Relaxed structures: Mg2ZrTiO6

Biaxial strain was applied to Mg2ZrTiO6 in the (11-20) plane. Positive strain is tensile. The atoms and the rest of the lattice relaxed, so that the only stress is the imposed one.

Mg2ZrTiO6 (R3), relaxed in r2SCAN (VASP):
{"group": "R3", "cell": {"a": 5.174, "c": 27.995}, "sites": [["Mg", "3a", 0, 0, 0.2533], ["Mg", "3a", 0, 0, 0.5029], ["Mg", "3a", 0, 0, 0.7484], ["Mg", "3a", 0, 0, 0.9986], ["O", "9b", 0.0017, 0.2974, 0.556], ["O", "9b", 0.0097, 0.3703, 0.7183], ["O", "9b", 0.013, 0.6381, 0.971], ["O", "9b", 0.0324, 0.6678, 0.4699], ["Ti", "3a", 0, 0, 0.3556], ["Ti", "3a", 0, 0, 0.6074], ["Zr", "3a", 0, 0, 0.1063], ["Zr", "3a", 0, 0, 0.8583]]}

Mg2ZrTiO6 (R3), relaxed in PBEsol (VASP):
{"group": "R3", "cell": {"a": 5.174, "c": 27.921}, "sites": [["Mg", "3a", 0, 0, 0.0018], ["Mg", "3a", 0, 0, 0.252], ["Mg", "3a", 0, 0, 0.4973], ["Mg", "3a", 0, 0, 0.747], ["O", "9b", 0.0327, 0.6672, 0.8634], ["O", "9b", 0.0391, 0.3429, 0.6149], ["O", "9b", 0.0394, 0.3683, 0.1105], ["O", "9b", 0.044, 0.6984, 0.362], ["Ti", "3a", 0, 0, 0.3924], ["Ti", "3a", 0, 0, 0.6443], ["Zr", "3a", 0, 0, 0.1418], ["Zr", "3a", 0, 0, 0.8938]]}

Mg2ZrTiO6 (R3), -2.4% biaxial strain in the (11-20) plane, relaxed in r2SCAN (VASP):
20
Lattice="1.3365 -4.1642 -2.6332 -1.3361 4.165 -2.6343 9.563 0.0063 -0.0007" pbc="T T T"
Mg 9.533 -0.014 -5.25
O 1.745 -0.81 -4.346
O 6.233 0.476 -4.174
O 4.439 -1.617 -3.718
O 7.955 2.431 -3.652
O 3.509 1.263 -3.42
O 8.842 -0.294 -3.324
Zr 4.549 3.011 -2.657
Zr 4.116 -3.248 -2.622
Mg 7.925 -2.063 -2.636
Ti 1.028 -1.176 -2.65
Mg 4.846 0.009 -2.637
Ti 7.572 0.919 -2.615
Mg 1.676 2.052 -2.645
O 2.251 -2.393 -1.918
O 6.622 -0.781 -1.865
O 5.842 1.704 -1.839
O 1.389 0.328 -1.618
O 8.306 1.307 -0.905
O 4.038 -0.39 -0.826

Mg2ZrTiO6 (R3), -2.4% biaxial strain in the (11-20) plane, relaxed in PBEsol (VASP):
20
Lattice="1.3364 -4.1633 -2.6345 -1.3357 4.1645 -2.636 9.5399 -0.0006 -0.0012" pbc="T T T"
Mg 9.496 -0.024 -5.251
O 1.743 -0.801 -4.342
O 6.227 0.461 -4.174
O 4.432 -1.627 -3.725
O 7.946 2.413 -3.658
O 3.498 1.265 -3.429
O 8.827 -0.294 -3.311
Ti 1.029 -1.173 -2.653
Zr 4.531 3.006 -2.659
Zr 4.105 -3.249 -2.623
Mg 7.9 -2.07 -2.638
Mg 4.829 0.003 -2.639
Ti 7.556 0.916 -2.615
Mg 1.657 2.046 -2.649
O 2.248 -2.392 -1.93
O 6.609 -0.777 -1.856
O 5.829 1.705 -1.851
O 1.392 0.317 -1.612
O 8.289 1.312 -0.916
O 4.026 -0.392 -0.82

Mg2ZrTiO6 (R3), -1.2% biaxial strain in the (11-20) plane, relaxed in r2SCAN (VASP):
20
Lattice="1.3529 -4.2156 -2.6102 -1.3526 4.216 -2.6107 9.6806 0.0063 -0.0007" pbc="T T T"
O 1.764 -0.816 -4.306
O 6.314 0.476 -4.148
O 4.496 -1.644 -3.666
O 8.054 2.456 -3.621
O 3.554 1.282 -3.393
O 8.944 -0.296 -3.295
Zr 4.158 -3.303 -2.605
Mg 8.022 -2.082 -2.612
Ti 1.038 -1.203 -2.619
Mg 4.911 0.018 -2.612
Ti 7.667 0.921 -2.601
Mg 1.699 2.086 -2.617
Zr 4.6 3.036 -2.622
Mg 8.294 4.206 -2.602
O 2.277 -2.419 -1.905
O 6.71 -0.78 -1.839
O 5.914 1.727 -1.834
O 1.402 0.328 -1.612
O 8.409 1.333 -0.904
O 4.09 -0.391 -0.805

Mg2ZrTiO6 (R3), -1.2% biaxial strain in the (11-20) plane, relaxed in PBEsol (VASP):
20
Lattice="1.3527 -4.2149 -2.6108 -1.3524 4.2152 -2.6112 9.6572 -0.0006 -0.0005" pbc="T T T"
O 1.761 -0.807 -4.3
O 6.307 0.46 -4.146
O 4.488 -1.654 -3.671
O 8.045 2.438 -3.626
O 3.543 1.285 -3.399
O 8.929 -0.297 -3.281
Zr 4.147 -3.305 -2.605
Mg 7.996 -2.089 -2.613
Ti 1.038 -1.202 -2.62
Mg 4.895 0.012 -2.613
Ti 7.651 0.917 -2.601
Mg 1.681 2.08 -2.618
Zr 4.582 3.031 -2.623
Mg 8.258 4.194 -2.601
O 2.275 -2.418 -1.916
O 6.696 -0.776 -1.829
O 5.902 1.728 -1.845
O 1.404 0.317 -1.606
O 8.392 1.339 -0.915
O 4.079 -0.393 -0.798

Mg2ZrTiO6 (R3), +1.2% biaxial strain in the (11-20) plane, relaxed in r2SCAN (VASP):
20
Lattice="1.3853 -4.3183 -2.5637 -1.3859 4.3182 -2.5639 9.9158 0.0065 0.001" pbc="T T T"
O 1.803 -0.83 -4.226
O 6.472 0.475 -4.094
O 4.608 -1.7 -3.564
O 8.25 2.506 -3.561
O 3.642 1.322 -3.332
O 9.141 -0.295 -3.242
Zr 4.251 -3.412 -2.569
Mg 8.219 -2.119 -2.562
Ti 1.065 -1.262 -2.555
Mg 5.04 0.039 -2.562
Ti 7.858 0.922 -2.574
Mg 1.746 2.157 -2.557
Zr 4.706 3.088 -2.553
O 2.33 -2.469 -1.875
O 6.882 -0.78 -1.79
O 6.053 1.776 -1.817
O 1.427 0.322 -1.595
O 8.616 1.383 -0.901
O 4.194 -0.393 -0.764
Mg 9.879 0 -0.009

Mg2ZrTiO6 (R3), +1.2% biaxial strain in the (11-20) plane, relaxed in PBEsol (VASP):
20
Lattice="1.385 -4.3176 -2.5625 -1.3857 4.3173 -2.5625 9.8918 -0.0006 0.0014" pbc="T T T"
O 1.798 -0.821 -4.218
O 6.463 0.461 -4.09
O 4.6 -1.71 -3.563
O 8.238 2.488 -3.563
O 3.629 1.325 -3.335
O 9.124 -0.296 -3.226
Zr 4.239 -3.416 -2.568
Mg 8.192 -2.126 -2.56
Ti 1.066 -1.263 -2.553
Mg 5.024 0.035 -2.56
Ti 7.842 0.917 -2.572
Mg 1.731 2.152 -2.555
Zr 4.688 3.082 -2.551
O 2.329 -2.468 -1.886
O 6.867 -0.775 -1.78
O 6.039 1.776 -1.827
O 1.429 0.312 -1.59
O 8.597 1.389 -0.91
O 4.183 -0.395 -0.755
Mg 9.844 -0.012 -0.009

Mg2ZrTiO6 (R3), +2.4% biaxial strain in the (11-20) plane, relaxed in r2SCAN (VASP):
20
Lattice="1.4013 -4.3695 -2.5402 -1.4028 4.3694 -2.5408 10.0334 0.0066 0.0029" pbc="T T T"
O 1.824 -0.838 -4.185
O 6.548 0.476 -4.064
O 4.662 -1.729 -3.514
O 8.346 2.531 -3.533
O 3.685 1.341 -3.3
O 9.235 -0.291 -3.218
Zr 4.3 -3.467 -2.551
Ti 7.954 0.923 -2.56
Mg 8.317 -2.136 -2.537
Ti 1.084 -1.294 -2.521
Mg 5.104 0.053 -2.536
Mg 1.772 2.195 -2.526
Zr 4.761 3.115 -2.518
O 2.357 -2.493 -1.858
O 6.966 -0.78 -1.766
O 6.117 1.802 -1.805
O 1.44 0.316 -1.583
O 8.72 1.407 -0.9
O 4.244 -0.394 -0.744
Mg 9.996 0.004 -0.018

Mg2ZrTiO6 (R3), +2.4% biaxial strain in the (11-20) plane, relaxed in PBEsol (VASP):
20
Lattice="1.4012 -4.3686 -2.5378 -1.4023 4.3687 -2.5387 10.0091 -0.0006 0.0022" pbc="T T T"
O 1.819 -0.829 -4.176
O 6.538 0.462 -4.061
O 4.655 -1.738 -3.512
O 8.333 2.514 -3.532
O 3.671 1.345 -3.302
O 9.218 -0.292 -3.202
Ti 7.938 0.917 -2.558
Zr 4.289 -3.47 -2.55
Mg 8.291 -2.143 -2.534
Ti 1.085 -1.295 -2.519
Mg 5.088 0.049 -2.534
Mg 1.759 2.19 -2.524
Zr 4.743 3.109 -2.516
O 2.357 -2.493 -1.869
O 6.95 -0.776 -1.758
O 6.104 1.802 -1.816
O 1.442 0.307 -1.579
O 8.7 1.412 -0.907
O 4.234 -0.396 -0.735
Mg 9.962 -0.008 -0.019

Mg2ZrTiO6 (R3), +2.4% biaxial strain in the (11-20) plane, other dimensions held, relaxed in r2SCAN (VASP):
20
Lattice="1.402 -4.3695 -2.5873 -1.402 4.3695 -2.5873 10.0334 0.0066 0" pbc="T T T"
O 1.824 -0.834 -4.251
O 6.552 0.465 -4.132
O 4.669 -1.738 -3.596
O 8.348 2.523 -3.6
O 3.685 1.346 -3.379
O 9.24 -0.289 -3.268
Zr 4.302 -3.455 -2.594
Mg 8.312 -2.145 -2.587
Ti 1.087 -1.279 -2.575
Mg 5.104 0.043 -2.585
Ti 7.958 0.933 -2.601
Mg 1.772 2.186 -2.579
Zr 4.762 3.124 -2.575
O 2.356 -2.489 -1.901
O 6.962 -0.781 -1.791
O 6.118 1.808 -1.845
O 1.447 0.31 -1.606
O 8.715 1.404 -0.924
O 4.242 -0.386 -0.758
Mg 9.99 -0.004 -0.012

Mg2ZrTiO6 (R3), +2.4% biaxial strain in the (11-20) plane, other dimensions held, relaxed in PBEsol (VASP):
20
Lattice="1.4018 -4.3686 -2.5868 -1.4018 4.3686 -2.5868 10.0091 -0.0006 0" pbc="T T T"
O 1.819 -0.824 -4.243
O 6.543 0.449 -4.129
O 4.661 -1.749 -3.597
O 8.336 2.504 -3.603
O 3.672 1.35 -3.384
O 9.223 -0.29 -3.253
Zr 4.29 -3.458 -2.593
Mg 8.285 -2.153 -2.586
Ti 1.088 -1.28 -2.574
Mg 5.088 0.039 -2.584
Ti 7.942 0.928 -2.601
Mg 1.759 2.181 -2.579
Zr 4.744 3.118 -2.575
O 2.355 -2.488 -1.914
O 6.105 1.809 -1.858
O 6.946 -0.776 -1.781
O 1.449 0.299 -1.601
O 8.695 1.41 -0.933
O 4.231 -0.388 -0.748
Mg 9.954 -0.016 -0.012
